Relaxed point defects in Lu3RhO6 (R-3)

Each is one defect in a periodic cell, named by the atoms that it adds and removes. Nearby atoms may have rearranged, and its site needn't be the most stable one. Unless it was free, the lattice is the bulk crystal's, which may come from another functional.

Ca in place of one Lu atom (CaLu53O108Rh18, charge -1), relaxed in r2SCAN+rVV10:
180
Lattice="4.6093 -7.9836 10.5104 -9.2186 0 10.5104 -4.6093 -7.9836 -10.5104" pbc="T T T"
O -5.692 -9.435 -6.287
O -2.809 -8.193 -6.283
O -5.32 -6.329 -6.216
Rh -4.608 -7.983 -5.237
O -3.876 -9.678 -4.223
O -6.42 -7.786 -4.216
O -3.515 -6.532 -4.214
O -1.599 -10.407 -2.259
O -8.217 -9.382 -2.247
O -4.016 -4.163 -2.246
Lu -3.782 -10.122 -2.116
Lu -6.869 -7.636 -2.115
Lu -3.178 -6.202 -2.115
Lu -1.421 -12.418 -1.389
Lu -6.961 -10.995 -1.387
Lu -10.044 -8.519 -1.387
Lu -0.83 -8.519 -1.387
Lu -6.042 -4.443 -1.392
Lu -2.357 -3.01 -1.388
O -0.595 -14.466 -1.266
O -5.61 -9.253 -1.254
O -12.217 -8.225 -1.274
O -3.015 -8.219 -1.259
O -5.208 -6.484 -1.255
O -1.007 -1.282 -1.275
O -3.54 -11.859 -0.732
O -8.499 -6.985 -0.72
O -1.798 -5.119 -0.721
Rh -4.61 -7.985 -0.001
O -1.081 -11.991 0.663
O -7.418 -10.851 0.722
O -9.937 -8.982 0.725
O -0.73 -8.955 0.721
O -5.694 -4.122 0.721
O -2.815 -2.885 0.721
O -4.012 -9.485 1.253
O -6.208 -7.751 1.255
O -3.612 -6.715 1.253
Lu -3.153 -11.538 1.384
Lu -8.394 -7.452 1.391
Lu -2.258 -4.977 1.389
Rh 0.009 -10.624 1.748
Rh -9.219 -10.648 1.754
Rh -4.614 -2.663 1.752
Ca -0.82 -13.846 2.084
Lu -6.034 -9.768 2.113
Lu -11.576 -8.324 2.111
Lu -2.355 -8.333 2.115
Lu -5.439 -5.855 2.114
Lu -1.44 -1.775 2.106
O -3.073 -13.533 2.226
O -7.62 -5.554 2.248
O -0.599 -3.829 2.247
O -5.219 -11.801 2.25
O -10.213 -6.588 2.259
O -1.003 -6.59 2.254
O -8.5 -12.314 2.788
O 0.782 -12.24 2.789
O -11.022 -10.448 2.779
O -1.797 -10.422 2.784
O -8.136 -9.19 2.78
O 1.094 -9.166 2.796
O -3.89 -4.331 2.781
O -6.416 -2.455 2.785
O -3.538 -1.209 2.784
Rh -4.627 -13.304 3.5
Rh -9.217 -5.322 3.507
Rh -0.002 -5.325 3.507
O -5.69 -9.439 4.225
O -2.81 -8.186 4.228
O -5.335 -6.317 4.226
O -3.609 -12.034 4.747
O -4.019 -14.807 4.757
O -6.219 -13.075 4.784
O -8.62 -6.825 4.762
O 0.597 -6.82 4.769
O -10.811 -5.097 4.768
O -1.601 -5.089 4.76
O -8.218 -4.054 4.766
O 0.999 -4.06 4.759
Lu -8.393 -12.779 4.903
Lu 0.816 -12.78 4.862
Lu -11.479 -10.3 4.888
Lu -2.254 -10.299 4.885
Lu -7.789 -8.866 4.889
Lu 1.431 -8.865 4.904
Lu -3.784 -4.788 4.89
Lu -6.872 -2.313 4.896
Lu -3.178 -0.875 4.887
Rh -4.611 -7.982 5.254
Lu -6.039 -15.088 5.626
Lu -2.346 -13.656 5.603
Lu -5.433 -11.18 5.614
Lu -10.655 -7.108 5.62
Lu -1.433 -7.103 5.618
Lu -6.965 -5.671 5.619
Lu 2.256 -5.671 5.63
Lu -10.054 -3.201 5.626
Lu -0.828 -3.186 5.613
O -7.62 -10.876 5.748
O -9.817 -9.147 5.744
O -3.015 -2.892 5.746
O -10.221 -11.913 5.753
O -1 -11.904 5.752
O 1.596 -10.878 5.763
O -0.6 -9.142 5.756
O -5.611 -3.93 5.752
O -5.207 -1.165 5.753
O -3.887 -9.645 6.28
O -6.415 -7.777 6.283
O -3.533 -6.523 6.283
Rh -9.218 -10.643 7.002
Rh -0.003 -10.643 7.01
Rh -4.609 -2.664 7.006
O -5.682 -14.763 7.733
O -2.798 -13.515 7.728
O -5.323 -11.637 7.723
O -10.295 -6.783 7.733
O -1.094 -6.786 7.727
O -7.413 -5.531 7.73
O 1.79 -5.533 7.731
O -9.942 -3.667 7.734
O -0.735 -3.655 7.725
O -8.613 -12.143 8.25
O -1.602 -10.411 8.264
O -8.219 -9.374 8.256
O 0.994 -9.377 8.27
O -4.014 -4.163 8.263
O -6.203 -2.435 8.265
Lu -7.783 -14.186 8.412
Lu -3.781 -10.109 8.389
Lu -6.867 -7.638 8.393
Lu 2.347 -7.633 8.415
Lu -3.182 -6.204 8.395
Lu -8.393 -2.133 8.399
Rh -4.604 -13.301 8.755
Rh -9.216 -5.327 8.761
Rh -0.011 -5.323 8.753
Lu -6.959 -10.99 9.118
Lu -0.831 -8.515 9.127
Lu -6.041 -4.445 9.126
O -5.607 -9.248 9.248
O -3.016 -8.216 9.256
O -5.209 -6.485 9.256
O -6.402 -13.08 9.776
O -3.527 -11.842 9.785
O -8.49 -6.991 9.788
O 0.699 -6.982 9.78
O -1.813 -5.118 9.789
O -8.135 -3.87 9.79
Rh -4.612 -7.985 10.512
Rh -9.217 -0.011 10.491
O -7.411 -10.834 11.22
O -0.728 -8.986 11.234
O -5.69 -4.124 11.236
O -8.143 -14.728 11.683
O 2.965 -7.825 11.67
O -4.017 -9.482 11.77
O -6.206 -7.754 11.77
O -3.615 -6.719 11.769
O -8.621 -1.511 11.756
Lu -6.887 -12.964 11.899
Lu -3.183 -11.522 11.898
Lu -8.393 -7.454 11.904
Lu 0.842 -7.441 11.896
Lu -2.26 -4.975 11.903
Lu -7.792 -3.544 11.902
Lu -6.047 -9.773 12.636
Lu -2.351 -8.332 12.63
Lu -5.44 -5.858 12.634
O -5.201 -11.809 12.757
O -1.019 -6.593 12.766
O -7.622 -5.559 12.764
O -5.689 -9.447 14.749
O -2.809 -8.193 14.743
O -5.332 -6.322 14.745
Rh -4.611 -7.987 15.776
O -3.89 -9.654 16.8
O -6.413 -7.775 16.807
O -3.53 -6.531 16.807
